Relaxed point defects in AgLaI4O12 (Cc)

Each is one defect in a periodic cell, named by the atoms that it adds and removes. Nearby atoms may have rearranged, and its site needn't be the most stable one. Unless it was free, the lattice is the bulk crystal's, which may come from another functional.

F in place of one O atom (Ag8FI32La8O95, charge +1), relaxed in HSE06:
144
Lattice="0 11.1812 0 -0.1232 0 12.9164 15.8253 2.7953 0.0306" pbc="T T T"
Ag -0.001 6.815 0.01
I 6.147 4.268 0.246
I 6.152 9.848 0.308
O 10.772 5.921 0.588
O 10.665 11.646 0.64
O 8.08 5.727 0.861
O 1.646 8.622 0.932
O 1.641 3.033 0.959
O 7.942 11.673 1.037
O 15.279 13.082 1.134
O 15.286 7.496 1.171
O 1.86 5.665 1.403
O 1.849 11.253 1.386
La 3.673 1.651 1.497
O 5.299 5.282 1.472
La 3.703 7.244 1.528
La 12.961 6.701 1.551
O 5.319 10.851 1.565
La 12.956 12.317 1.556
O 11.386 8.711 1.707
O 11.463 3.193 1.793
I 0.948 4.282 2.089
I 0.938 9.861 2.06
O 6.046 2.355 2.279
O 8.749 2.594 2.277
O 8.616 8.198 2.333
O 14.792 5.062 2.47
O 5.919 8.062 2.461
O 14.823 10.675 2.457
I 7.486 1.501 2.875
I 10.523 4.203 2.945
I 10.496 9.734 2.888
O 3.231 3.459 3.19
O 3.166 9.066 3.199
O 11.843 10.901 3.25
O 11.841 5.387 3.338
I 7.358 7.334 3.287
O 3.717 11.717 3.627
O 3.755 6.11 3.652
O 13.351 7.52 3.803
O 13.347 13.08 3.825
O 0.26 0.294 3.941
O 0.262 5.896 3.942
I 14.93 4.446 4.167
I 4.316 4.499 4.216
I 14.926 10.048 4.153
I 4.295 10.103 4.179
O 10.641 3.183 4.427
O 10.637 8.737 4.38
F 7.425 2.578 4.504
O 0.325 2.818 4.742
O 9.131 5.527 4.819
O 7.341 8.297 4.793
O 0.315 8.41 4.757
O 9.153 11.114 4.75
O 6.018 11.424 5.232
Ag 2.277 1.44 5.32
O 6.004 5.776 5.332
Ag 2.272 7.029 5.323
I 12.358 7.249 5.279
I 12.338 12.818 5.291
O 3.28 4.584 5.671
O 3.301 10.201 5.666
O 12.934 3.104 6.108
O 13.471 6.083 6.122
O 12.969 8.721 6.079
O 13.448 11.659 6.139
O 4.727 2.381 6.316
I 9.233 4.583 6.336
O 4.675 7.934 6.349
I 9.218 10.153 6.263
Ag -0.043 4.361 6.467
Ag -0.059 9.936 6.488
I 6.113 1.269 6.705
I 6.095 6.88 6.758
O 10.736 5.293 7.034
O 10.701 10.881 6.999
O 8.022 11.036 7.28
O 1.606 2.516 7.398
O 8.055 5.463 7.368
O 1.584 8.114 7.401
O 15.222 3.686 7.608
O 15.206 9.274 7.63
O 1.775 5.474 7.854
O 1.778 11.06 7.876
O 5.271 11.414 7.905
La 3.652 3.889 7.979
La 12.907 4.518 8.003
O 5.26 5.835 7.971
La 3.633 9.479 7.969
La 12.875 10.096 8.012
O 11.31 8.116 8.23
O 11.269 2.531 8.287
I 0.886 1.29 8.534
I 0.881 6.875 8.536
O 8.568 3.017 8.818
O 8.555 8.622 8.839
O 5.86 3.075 8.948
O 14.755 6.129 8.912
O 5.84 8.653 8.929
O 14.702 11.748 8.92
I 10.423 7.058 9.38
I 10.36 12.625 9.377
O 3.119 2.076 9.653
O 11.784 5.9 9.732
O 3.096 7.685 9.661
O 11.699 11.454 9.734
I 7.28 3.855 9.752
I 7.247 9.432 9.759
O 3.63 5.04 10.096
O 3.711 10.624 10.094
O 13.255 3.707 10.264
O 13.253 9.337 10.287
O 0.166 5.316 10.427
O 0.164 10.899 10.436
I 4.218 6.647 10.65
I 14.848 6.738 10.614
I 14.835 12.328 10.627
I 4.232 1.063 10.675
O 10.466 2.348 10.95
O 10.568 8.036 10.89
O 0.246 2.789 11.211
O 0.23 8.361 11.194
O 7.3 2.897 11.269
O 9.096 5.647 11.261
O 7.245 8.49 11.282
O 8.885 11.245 11.454
I 12.269 3.976 11.742
O 5.909 5.346 11.723
Ag 2.198 9.703 11.75
Ag 2.194 4.142 11.797
I 12.263 9.537 11.772
O 5.893 10.975 11.831
O 3.185 0.941 12.123
O 3.216 6.562 12.131
O 12.865 2.494 12.528
O 12.936 8.071 12.531
O 13.383 5.126 12.587
O 13.341 10.723 12.629
O 4.623 3.174 12.771
I 9.149 6.618 12.765
O 4.646 8.764 12.818
I 9.122 12.407 12.766
Ag -0.11 1.222 12.913

F in place of one O atom (Ag8FI32La8O95, atomic moments summing to 0.8 μB), relaxed in HSE06:
144
Lattice="0 11.1812 0 -0.1232 0 12.9164 15.8253 2.7953 0.0306" pbc="T T T"
Ag 0.014 1.243 0.003
Ag 0.012 6.819 0.013
I 6.192 4.273 0.296
I 6.158 9.851 0.266
O 10.769 5.9 0.543
O 10.795 11.498 0.5
O 8.131 11.203 0.738
O 8.087 5.747 0.843
O 1.671 3.075 0.941
O 1.683 8.665 0.949
O 15.286 13.083 1.141
O 15.278 7.487 1.159
O 1.828 5.71 1.428
O 1.832 11.306 1.416
La 3.711 1.675 1.541
O 5.316 5.299 1.495
La 12.939 6.665 1.518
La 3.723 7.257 1.546
O 5.304 10.915 1.451
La 12.95 12.275 1.507
O 11.406 3.102 1.685
O 11.362 8.653 1.69
I 0.942 4.294 2.082
I 0.945 9.891 2.072
O 8.649 2.422 2.211
O 8.608 8.18 2.349
O 14.809 5.047 2.445
O 14.84 10.652 2.43
O 5.906 8.076 2.53
O 5.95 2.447 2.648
I 10.482 4.096 2.867
I 10.486 9.706 2.854
O 3.193 3.467 3.228
O 3.207 9.059 3.241
O 11.855 10.852 3.205
I 7.427 1.604 3.266
O 11.809 5.272 3.257
I 7.356 7.334 3.323
O 3.698 11.706 3.645
O 3.718 6.103 3.654
O 13.316 7.451 3.776
O 13.341 13.034 3.782
O 0.235 0.286 3.966
O 0.225 5.875 3.965
I 14.916 10.054 4.135
I 4.294 4.504 4.242
I 14.917 4.455 4.153
I 4.303 10.118 4.226
O 10.613 3.045 4.324
O 10.634 8.721 4.358
O 0.317 2.818 4.732
O 0.32 8.406 4.733
O 9.117 5.415 4.78
O 7.382 8.307 4.826
O 9.157 11.106 4.751
O 6.05 11.611 5.235
Ag 2.276 1.459 5.336
O 5.963 5.866 5.294
Ag 2.277 7.047 5.319
I 12.331 7.234 5.266
I 12.343 12.817 5.263
F 7.35 3.011 5.432
O 3.255 4.616 5.696
O 3.289 10.225 5.694
O 12.943 3.137 6.016
O 12.967 8.715 6.03
O 13.454 6.08 6.111
O 13.47 11.685 6.137
I 9.195 4.51 6.328
I 9.224 10.141 6.263
O 4.69 2.432 6.403
O 4.712 8.007 6.372
Ag -0.056 4.356 6.469
Ag -0.048 9.95 6.461
I 6.115 1.371 6.78
I 6.102 6.9 6.762
O 10.684 5.315 7.02
O 10.721 10.863 6.984
O 8.002 5.419 7.321
O 8.036 11.016 7.284
O 1.586 2.531 7.401
O 1.603 8.118 7.394
O 15.2 3.692 7.595
O 15.212 9.286 7.59
O 1.764 5.484 7.875
O 1.758 11.073 7.859
O 5.227 11.412 7.869
La 3.635 3.922 8.012
La 12.854 4.513 7.965
O 5.229 5.861 7.95
La 3.655 9.51 7.997
La 12.883 10.091 7.978
O 11.303 2.533 8.166
O 11.317 8.114 8.188
I 0.861 1.296 8.524
I 0.868 6.896 8.525
O 8.523 2.986 8.832
O 8.539 8.578 8.802
O 14.745 6.138 8.887
O 14.773 11.706 8.9
O 5.816 3.094 9.032
O 5.836 8.677 8.994
I 10.424 7.057 9.336
I 10.426 12.651 9.324
O 3.086 2.119 9.689
O 11.785 5.906 9.706
O 3.092 7.713 9.7
O 11.8 11.512 9.677
I 7.277 3.853 9.789
I 7.288 9.438 9.763
O 3.626 5.072 10.125
O 3.622 10.667 10.108
O 13.27 3.721 10.23
O 13.266 9.307 10.245
O 0.148 5.316 10.414
O 0.162 10.895 10.421
I 14.832 6.734 10.592
I 14.843 12.316 10.601
I 4.204 1.086 10.685
I 4.205 6.676 10.695
O 10.577 2.459 10.827
O 10.573 8.043 10.842
O 9.14 11.25 11.149
O 0.235 2.79 11.189
O 9.075 5.674 11.23
O 0.239 8.375 11.216
O 7.318 2.909 11.312
O 7.32 8.494 11.285
I 12.281 3.945 11.714
I 12.279 9.531 11.732
O 5.9 10.909 11.728
Ag 2.171 4.156 11.779
O 5.907 5.327 11.762
Ag 2.197 9.72 11.773
O 3.19 0.982 12.155
O 3.188 6.556 12.164
O 12.922 2.469 12.484
O 12.921 8.057 12.505
O 13.395 5.101 12.572
O 13.396 10.688 12.58
I 9.155 6.633 12.738
I 9.163 12.178 12.684
O 4.633 8.755 12.804
O 4.692 3.142 12.851

F in place of one O atom (Ag8FI32La8O95, charge -1), relaxed in HSE06:
144
Lattice="0 11.1812 0 -0.1232 0 12.9164 15.8253 2.7953 0.0306" pbc="T T T"
Ag 0.03 1.233 0.02
Ag 0.002 6.816 0.038
I 6.156 9.825 0.236
I 6.153 4.297 0.3
O 10.765 5.926 0.509
O 10.807 11.522 0.504
O 8.17 11.049 0.646
O 1.668 3.063 0.95
O 8.092 5.745 0.85
O 1.689 8.666 0.98
O 15.27 7.469 1.178
O 15.308 13.088 1.197
O 1.823 5.707 1.436
O 5.27 10.88 1.397
O 1.866 11.31 1.434
La 3.788 1.697 1.519
O 5.298 5.337 1.509
La 12.906 6.645 1.54
La 12.953 12.271 1.513
O 11.462 3.141 1.614
La 3.728 7.271 1.551
O 11.365 8.681 1.72
O 8.794 2.317 1.967
I 0.945 4.284 2.087
I 0.98 9.906 2.109
O 5.968 2.529 2.371
O 8.642 8.146 2.371
O 14.813 10.618 2.443
O 14.775 5.017 2.473
O 5.93 8.071 2.527
I 10.438 4.032 2.806
I 10.472 9.719 2.886
I 7.47 1.702 3.144
O 3.196 3.477 3.229
O 11.72 5.261 3.239
O 3.269 9.108 3.24
O 11.837 10.877 3.233
I 7.369 7.314 3.33
O 3.716 6.113 3.662
O 3.781 11.757 3.65
O 13.292 7.43 3.789
O 13.348 13.033 3.788
O 0.256 0.284 3.987
O 0.217 5.861 3.986
O 10.601 2.952 4.236
I 14.915 4.436 4.179
I 4.308 4.511 4.231
I 14.91 10.04 4.152
I 4.375 10.164 4.227
O 10.642 8.728 4.384
O 0.308 2.818 4.737
O 0.318 8.4 4.727
O 9.066 5.352 4.83
O 7.392 8.287 4.833
O 9.177 11.102 4.809
I 12.317 12.798 5.247
Ag 2.306 1.484 5.315
O 5.96 5.876 5.297
Ag 2.29 7.052 5.32
I 12.308 7.207 5.279
O 6.063 11.593 5.32
O 3.281 4.607 5.694
O 3.347 10.255 5.689
F 7.328 3.267 5.909
O 12.875 3.126 6.016
O 13.441 6.051 6.107
O 12.96 8.68 6.052
O 13.455 11.68 6.135
I 9.232 10.135 6.31
O 4.674 2.401 6.442
I 9.161 4.5 6.405
O 4.719 8.008 6.384
Ag 15.749 7.148 6.505
Ag 15.751 12.73 6.496
I 6.11 1.366 6.848
I 6.114 6.9 6.77
O 10.732 10.855 7.033
O 10.681 5.35 7.058
O 8.05 11.001 7.347
O 1.576 2.539 7.39
O 8.036 5.497 7.407
O 1.599 8.119 7.387
O 15.186 3.697 7.572
O 15.217 9.282 7.588
O 1.745 11.072 7.832
O 1.769 5.488 7.868
La 3.645 3.929 8.013
La 12.815 4.504 7.974
O 5.231 5.866 7.955
La 3.656 9.509 7.991
La 12.882 10.083 7.987
O 5.21 11.425 7.963
O 11.324 2.531 8.234
O 11.319 8.12 8.212
I 0.849 1.296 8.501
I 0.873 6.896 8.523
O 8.542 8.564 8.804
O 8.54 3.019 8.905
O 14.743 6.137 8.89
O 14.788 11.688 8.902
O 5.818 3.099 9.029
O 5.841 8.697 8.993
I 10.421 7.044 9.338
I 10.439 12.643 9.384
O 3.079 2.105 9.666
O 11.789 5.907 9.725
O 3.08 7.705 9.691
O 11.817 11.498 9.71
I 7.257 3.883 9.81
I 7.302 9.445 9.759
O 3.64 5.076 10.128
O 3.571 10.644 10.114
O 13.283 3.74 10.248
O 13.268 9.29 10.258
O 0.157 5.307 10.416
O 0.158 10.885 10.421
I 4.197 1.061 10.649
I 14.841 6.724 10.598
I 14.842 12.307 10.603
I 4.195 6.686 10.711
O 10.563 8.031 10.849
O 10.621 2.46 10.878
O 9.204 11.27 11.12
O 0.245 2.776 11.185
O 9.044 5.671 11.222
O 0.232 8.371 11.234
O 7.259 2.944 11.336
O 7.323 8.491 11.276
I 12.276 9.521 11.741
O 5.896 10.884 11.693
I 12.315 3.931 11.751
Ag 2.201 4.12 11.781
O 5.891 5.402 11.791
Ag 2.191 9.716 11.806
O 3.21 0.999 12.138
O 3.158 6.56 12.166
O 13.018 2.465 12.49
O 12.916 8.056 12.529
O 13.418 5.108 12.594
O 13.395 10.684 12.582
I 9.134 6.64 12.725
I 9.153 12.162 12.696
O 4.61 3.243 12.792
O 4.631 8.722 12.761

Cd in place of one Ag atom (Ag7CdI32La8O96, charge +1), loosely relaxed in r2SCAN+rVV10:
144
Lattice="0 11.1812 0 -0.1232 0 12.9164 15.8253 2.7953 0.0306" pbc="T T T"
Cd 15.801 4.102 0.189
I 6.157 4.269 0.275
I 6.148 9.856 0.274
O 10.787 5.927 0.539
O 10.756 11.509 0.581
O 1.536 2.948 0.948
O 8.103 5.689 0.872
O 1.611 8.647 0.88
O 8.069 11.302 0.883
O 15.235 13.152 1.08
O 15.24 7.495 1.162
O 1.856 5.608 1.318
O 1.757 11.329 1.338
La 3.727 1.671 1.512
O 5.293 5.3 1.503
La 3.698 7.26 1.508
O 5.268 10.872 1.505
La 12.907 6.688 1.567
La 12.906 12.244 1.561
O 11.401 3.113 1.699
O 11.402 8.703 1.724
I 0.902 9.872 2.037
I 0.916 4.272 2.096
O 8.63 2.554 2.28
O 8.61 8.164 2.279
O 5.911 2.46 2.445
O 14.854 4.946 2.363
O 5.888 8.065 2.45
O 14.894 10.705 2.434
I 10.469 4.132 2.882
I 10.466 9.72 2.906
O 3.134 3.491 3.149
O 3.097 9.108 3.142
I 7.364 1.701 3.262
O 11.841 5.283 3.294
I 7.346 7.307 3.26
O 11.839 10.872 3.314
O 3.691 6.145 3.646
O 3.673 11.743 3.65
O 13.39 7.424 3.822
O 13.355 13.055 3.804
O 0.235 0.258 4.045
O 0.285 5.902 3.977
I 14.907 4.443 4.136
I 4.262 4.509 4.196
I 4.236 10.103 4.198
I 14.955 10.088 4.162
O 10.6 3.089 4.364
O 10.6 8.67 4.381
O 0.317 2.837 4.693
O 7.363 2.705 4.76
O 9.146 5.535 4.784
O 7.349 8.301 4.765
O 0.377 8.439 4.769
O 9.151 11.122 4.796
Ag 2.259 1.454 5.348
O 5.977 5.79 5.292
I 12.37 7.254 5.318
O 5.975 11.38 5.285
I 12.349 12.85 5.303
Ag 2.291 7.035 5.364
O 3.191 4.616 5.651
O 3.176 10.218 5.66
O 12.969 3.196 6.022
O 12.981 8.789 6.022
O 13.515 6.137 6.219
O 13.503 11.725 6.183
O 4.657 2.404 6.266
I 9.196 4.556 6.3
O 4.653 7.993 6.272
I 9.198 10.143 6.313
Ag -0.016 4.394 6.437
Ag -0.026 9.981 6.481
I 6.086 1.334 6.707
I 6.085 6.925 6.713
O 10.714 5.262 7.031
O 10.711 10.854 7.048
O 8.019 5.479 7.332
O 8.019 11.068 7.34
O 1.562 2.534 7.374
O 1.576 8.141 7.386
O 15.186 3.675 7.628
O 15.192 9.281 7.617
O 1.757 5.482 7.848
O 5.207 5.905 7.94
O 1.743 11.06 7.912
O 5.207 11.497 7.934
La 3.644 3.923 7.964
La 12.881 4.512 8.013
La 3.645 9.523 7.969
La 12.892 10.125 8.01
O 11.364 2.479 8.179
O 11.372 8.077 8.174
I 0.873 6.905 8.543
I 0.857 1.319 8.558
O 8.569 8.623 8.743
O 8.578 3.036 8.753
O 5.851 3.117 8.892
O 5.85 8.713 8.894
O 14.831 11.829 8.932
O 14.825 6.132 8.957
I 10.427 7.051 9.338
I 10.426 12.652 9.362
O 3.073 2.126 9.654
I 7.294 3.883 9.718
O 3.088 7.711 9.652
I 7.297 9.476 9.715
O 11.793 5.898 9.767
O 11.79 11.494 9.78
O 3.665 5.043 10.107
O 3.678 10.647 10.111
O 13.303 3.732 10.292
O 13.332 9.327 10.282
O 0.237 5.251 10.578
I 4.214 1.106 10.677
I 4.231 6.678 10.662
I 14.864 6.696 10.69
O 0.142 10.94 10.742
I 14.868 12.282 10.705
O 10.561 2.535 10.84
O 10.542 8.09 10.828
O 7.288 2.886 11.224
O 9.08 5.649 11.227
O 0.324 8.313 11.194
O 7.293 8.48 11.222
O 9.08 11.268 11.247
O 0.254 2.697 11.311
Ag 2.285 9.651 11.733
I 12.279 3.911 11.774
Ag 2.249 4.135 11.831
O 5.941 5.404 11.772
I 12.291 9.516 11.761
O 5.926 11 11.779
O 3.141 0.975 12.131
O 3.169 6.556 12.125
O 12.87 2.368 12.474
O 12.888 7.978 12.479
O 4.583 3.221 12.748
O 13.499 4.96 12.714
I 9.134 6.627 12.742
O 4.59 8.794 12.739
O 13.433 10.617 12.684
I 9.122 12.233 12.772
Ag -0.084 6.749 12.873

Cd in place of one Ag atom (Ag7CdI32La8O96, charge -1), loosely relaxed in r2SCAN+rVV10:
144
Lattice="0 11.1812 0 -0.1232 0 12.9164 15.8253 2.7953 0.0306" pbc="T T T"
Ag 15.761 4.097 0.174
I 6.143 4.261 0.293
I 6.101 9.813 0.323
O 10.804 5.872 0.527
O 10.753 11.526 0.526
O 8.121 5.669 0.898
O 15.282 7.624 0.923
O 8.075 11.258 0.884
O 1.579 2.938 0.959
O 1.579 8.606 1.041
O 15.247 13.051 1.066
O 1.889 5.552 1.346
La 3.656 1.686 1.54
O 5.314 5.299 1.538
La 13.015 6.709 1.544
La 3.569 7.189 1.546
O 1.847 11.235 1.457
La 12.93 12.241 1.53
O 5.257 10.847 1.561
O 11.302 8.687 1.707
O 11.453 3.101 1.796
I 0.765 4.19 2.051
I 0.85 9.887 2.139
O 8.662 2.493 2.344
O 15.007 5.577 2.346
O 8.526 8.206 2.256
O 5.936 2.46 2.358
O 14.793 10.516 2.449
O 5.822 8.053 2.467
I 10.492 4.168 2.906
I 10.406 9.752 2.865
O 3.305 3.505 3.122
O 3.107 9.081 3.247
I 7.327 1.69 3.264
O 11.822 5.365 3.28
I 7.3 7.336 3.27
O 11.79 10.894 3.257
O 3.73 6.172 3.72
O 3.801 11.741 3.708
O 13.281 7.628 3.771
O 13.464 12.957 3.825
I 15.427 4.099 3.909
O 1.018 2.533 4.238
I 4.384 4.529 4.151
O 0.102 5.749 4.168
I 14.878 10.03 4.213
I 4.312 10.063 4.208
O 10.609 3.188 4.435
O 10.475 8.763 4.39
O 7.242 2.713 4.749
O 0.412 8.32 4.674
O 9.111 5.581 4.772
O 7.305 8.365 4.754
O 9.114 11.268 4.782
O 0.645 11.224 4.935
O 6.053 5.828 5.335
I 12.34 7.285 5.276
I 12.392 12.858 5.293
Ag 2.239 6.939 5.369
O 6.041 11.27 5.396
Cd 2.372 1.271 5.551
O 3.358 4.496 5.648
O 3.338 10.236 5.731
O 12.989 3.207 6.002
Ag 0.185 4.202 6
O 12.826 8.85 6.016
O 13.549 6.247 6.172
I 9.203 4.599 6.284
O 4.655 7.976 6.331
I 9.166 10.26 6.275
O 13.471 11.737 6.263
O 4.438 2.095 6.414
Ag 15.73 12.645 6.61
I 6.045 1.243 6.797
I 6.112 6.946 6.765
O 10.741 5.297 6.97
O 10.709 10.901 6.991
O 1.5 2.637 7.377
O 8.075 5.546 7.356
O 1.53 8.201 7.396
O 8.067 11.243 7.355
O 15.171 9.291 7.536
O 1.804 5.559 7.702
O 15.2 3.66 7.751
O 1.91 11.261 7.829
La 3.629 3.954 7.984
La 12.939 4.568 7.951
O 5.267 5.881 7.98
La 3.605 9.484 8.024
La 12.871 10.094 8.011
O 5.354 11.349 8.085
O 11.317 2.542 8.162
O 11.295 8.089 8.174
I 0.833 6.884 8.48
I 0.88 1.372 8.593
O 8.547 3.078 8.735
O 8.518 8.677 8.75
O 5.828 3.125 8.854
O 14.746 6.142 8.969
O 5.801 8.653 8.974
O 14.791 11.719 8.968
I 10.379 7.039 9.333
I 10.399 12.669 9.315
O 3.124 2.129 9.645
O 3.076 7.679 9.636
I 7.256 3.895 9.708
O 11.746 5.876 9.718
O 11.761 11.505 9.722
I 7.241 9.464 9.768
O 3.657 5.041 10.12
O 3.646 10.632 10.145
O 13.289 3.679 10.218
O 13.281 9.294 10.249
O 0.244 5.33 10.402
O 0.313 10.904 10.439
I 4.217 1.087 10.693
I 4.214 6.681 10.674
I 14.9 6.759 10.681
I 14.94 12.351 10.677
O 10.496 2.48 10.836
O 10.498 8.053 10.835
O 0.333 2.797 11.233
O 7.244 2.868 11.188
O 9.052 5.616 11.235
O 0.361 8.38 11.247
O 9.029 11.212 11.228
O 7.288 8.452 11.26
I 12.272 3.953 11.698
I 12.248 9.558 11.72
O 5.921 5.409 11.799
O 5.895 10.959 11.825
Ag 2.241 9.775 11.934
Ag 2.181 4.271 11.954
O 3.142 0.973 12.143
O 3.133 6.561 12.118
O 12.858 2.453 12.498
O 12.822 8.049 12.493
O 13.427 5.091 12.555
O 13.388 10.706 12.578
I 9.09 12.197 12.738
O 4.576 3.218 12.765
I 9.155 6.591 12.756
Ag 0.032 6.78 12.84
O 4.532 8.776 12.785

Cd in place of one Ag atom (Ag7CdI32La8O96, atomic moments summing to 0.8 μB), loosely relaxed in r2SCAN+rVV10:
144
Lattice="0 11.1812 0 -0.1232 0 12.9164 15.8253 2.7953 0.0306" pbc="T T T"
Ag 15.799 4.073 0.167
I 6.146 4.26 0.287
I 6.121 9.838 0.317
O 10.797 5.884 0.531
O 10.758 11.519 0.525
O 1.615 3.005 0.942
O 8.11 5.687 0.892
O 8.073 11.294 0.887
O 15.281 7.598 1.012
O 1.629 8.658 0.954
O 15.248 13.104 1.173
O 1.867 5.638 1.365
La 3.674 1.679 1.528
O 5.294 5.281 1.535
La 12.987 6.705 1.543
La 3.642 7.233 1.535
La 12.933 12.24 1.529
O 5.249 10.845 1.564
O 1.784 11.304 1.575
O 11.33 8.679 1.701
O 11.43 3.089 1.753
I 0.851 4.258 2.059
I 0.888 9.834 2.145
O 8.642 2.533 2.338
O 8.549 8.211 2.257
O 5.923 2.453 2.373
O 15.008 5.465 2.447
O 5.847 8.053 2.469
O 14.868 10.562 2.452
I 10.498 4.152 2.891
I 10.43 9.736 2.866
O 3.24 3.47 3.162
O 3.108 9.096 3.232
I 7.333 1.692 3.26
O 11.851 5.326 3.271
I 7.327 7.334 3.27
O 11.818 10.873 3.26
O 3.692 6.153 3.691
O 3.759 11.762 3.723
O 13.304 7.586 3.771
O 13.445 12.961 3.811
I 15.281 4.275 4.043
O 0.154 5.77 4.127
I 4.346 4.522 4.155
I 14.902 10.026 4.206
I 4.297 10.089 4.215
O 10.616 3.156 4.408
O 10.512 8.731 4.38
O 0.819 2.659 4.524
O 0.561 11.257 4.739
O 7.238 2.693 4.76
O 9.121 5.554 4.758
O 0.394 8.328 4.759
O 7.323 8.356 4.757
O 9.13 11.228 4.764
O 6.026 5.837 5.297
I 12.339 7.263 5.266
I 12.388 12.844 5.285
Ag 2.259 6.956 5.394
O 6.011 11.271 5.379
Cd 2.345 1.268 5.542
O 3.338 4.525 5.659
O 3.283 10.237 5.718
O 13.016 3.187 5.994
O 12.866 8.81 6.016
Ag 0.069 4.32 6.2
O 13.536 6.197 6.154
O 13.481 11.71 6.226
I 9.197 4.575 6.273
O 4.649 7.989 6.305
I 9.164 10.243 6.274
O 4.438 2.119 6.393
Ag 15.736 12.689 6.577
I 6.106 6.949 6.734
I 6.033 1.249 6.78
O 10.73 5.266 6.976
O 10.705 10.884 6.997
O 8.051 5.521 7.326
O 8.055 11.233 7.332
O 1.517 2.62 7.374
O 1.527 8.203 7.421
O 15.18 9.256 7.55
O 15.214 3.642 7.689
O 1.811 5.559 7.741
O 1.895 11.242 7.77
O 5.253 5.891 7.947
La 3.641 3.953 7.985
La 12.923 4.54 7.952
La 3.62 9.478 8.025
La 12.864 10.085 7.997
O 5.334 11.358 8.066
O 11.349 2.515 8.173
O 11.31 8.071 8.172
I 0.832 6.886 8.505
I 0.881 1.354 8.571
O 8.574 3.084 8.744
O 5.849 3.122 8.844
O 8.538 8.698 8.758
O 14.787 6.112 8.93
O 14.773 11.709 8.906
O 5.817 8.654 8.963
I 10.387 7.03 9.335
I 10.412 12.658 9.327
O 3.108 2.135 9.653
I 7.271 3.902 9.7
O 11.75 5.863 9.717
O 3.074 7.695 9.666
O 11.765 11.484 9.733
I 7.246 9.484 9.756
O 3.672 5.047 10.12
O 3.637 10.643 10.135
O 13.314 3.706 10.233
O 13.303 9.297 10.246
O 0.253 5.283 10.429
O 0.301 10.871 10.385
I 14.904 12.339 10.618
I 4.202 1.094 10.701
I 4.219 6.685 10.686
I 14.897 6.715 10.653
O 10.533 2.478 10.84
O 10.523 8.046 10.834
O 0.306 2.748 11.242
O 7.253 2.891 11.191
O 9.054 5.631 11.233
O 0.303 8.361 11.219
O 9.025 11.242 11.229
O 7.297 8.495 11.264
I 12.296 3.943 11.719
I 12.27 9.54 11.719
O 5.92 5.416 11.803
Ag 2.223 9.74 11.844
O 5.889 10.996 11.835
Ag 2.206 4.209 11.88
O 3.119 0.962 12.147
O 3.145 6.55 12.136
O 12.909 2.441 12.492
O 12.865 8.031 12.482
O 13.439 5.084 12.595
O 13.407 10.685 12.591
I 9.102 12.218 12.744
O 4.585 3.207 12.752
I 9.149 6.605 12.754
Ag -0.042 6.779 12.839
O 4.571 8.778 12.768
